Relaxed crystal structures

Sc2CdC (P63/mmc), relaxed in r2SCAN:
{"group": "P6_3/mmc", "cell": {"a": 3.323, "c": 15.433}, "sites": [["Sc", "4f", "1/3", "2/3", 0.5795], ["Cd", "2c", "1/3", "2/3", 0.25], ["C", "2a", 0, 0, 0]]}

BaCdBi2 (I4/mmm), relaxed in r2SCAN:
{"group": "I4/mmm", "cell": {"a": 4.717, "c": 24.715}, "sites": [["Ba", "4e", 0, 0, 0.114], ["Cd", "4d", 0, 0.5, 0.25], ["Bi", "4c", 0, 0.5, 0], ["Bi", "4e", 0, 0, 0.327]]}

SrCdBi2 (I4/mmm), relaxed in r2SCAN:
{"group": "I4/mmm", "cell": {"a": 4.638, "c": 23.642}, "sites": [["Sr", "4e", 0, 0, 0.1132], ["Cd", "4d", 0, 0.5, 0.25], ["Bi", "4c", 0, 0.5, 0], ["Bi", "4e", 0, 0, 0.3334]]}

CaCdBi2 (I4/mmm), relaxed in r2SCAN:
{"group": "I4/mmm", "cell": {"a": 4.57, "c": 22.622}, "sites": [["Ca", "4e", 0, 0, 0.1129], ["Cd", "4d", 0, 0.5, 0.25], ["Bi", "4c", 0, 0.5, 0], ["Bi", "4e", 0, 0, 0.34]]}

Pd2CdZn (I4/mmm), no spin, relaxed in r2SCAN:
{"group": "I4/mmm", "cell": {"a": 4.169, "c": 7.131}, "sites": [["Pd", "4d", 0, 0.5, 0.25], ["Cd", "2a", 0, 0, 0], ["Zn", "2b", 0, 0, 0.5]]}

MgPd2Cd (I4/mmm), relaxed in r2SCAN:
{"group": "I4/mmm", "cell": {"a": 4.269, "c": 7.166}, "sites": [["Pd", "4d", 0, 0.5, 0.25], ["Cd", "2a", 0, 0, 0], ["Mg", "2b", 0, 0, 0.5]]}

KCdBi2 (I4/mmm), relaxed in r2SCAN:
{"group": "I4/mmm", "cell": {"a": 4.526, "c": 27.793}, "sites": [["K", "4e", 0, 0, 0.1133], ["Cd", "4d", 0, 0.5, 0.25], ["Bi", "4c", 0, 0.5, 0], ["Bi", "4e", 0, 0, 0.3206]]}

LiPd2Cd (Fm-3m), relaxed in r2SCAN:
{"group": "Fm-3m", "cell": {"a": 6.272}, "sites": [["Li", "4a", 0, 0, 0], ["Pd", "8c", 0.25, 0.25, 0.25], ["Cd", "4b", 0.5, 0.5, 0.5]]}

CaPt2Cd (I4/mmm), relaxed in r2SCAN:
{"group": "I4/mmm", "cell": {"a": 4.358, "c": 7.773}, "sites": [["Pt", "4d", 0, 0.5, 0.25], ["Cd", "2a", 0, 0, 0], ["Ca", "2b", 0, 0, 0.5]]}

MgPd2Cd (P4/mmm), relaxed in r2SCAN:
{"group": "P4/mmm", "cell": {"a": 3.039, "c": 7.046}, "sites": [["Pd", "2h", 0.5, 0.5, 0.2369], ["Mg", "1a", 0, 0, 0], ["Cd", "1b", 0, 0, 0.5]]}
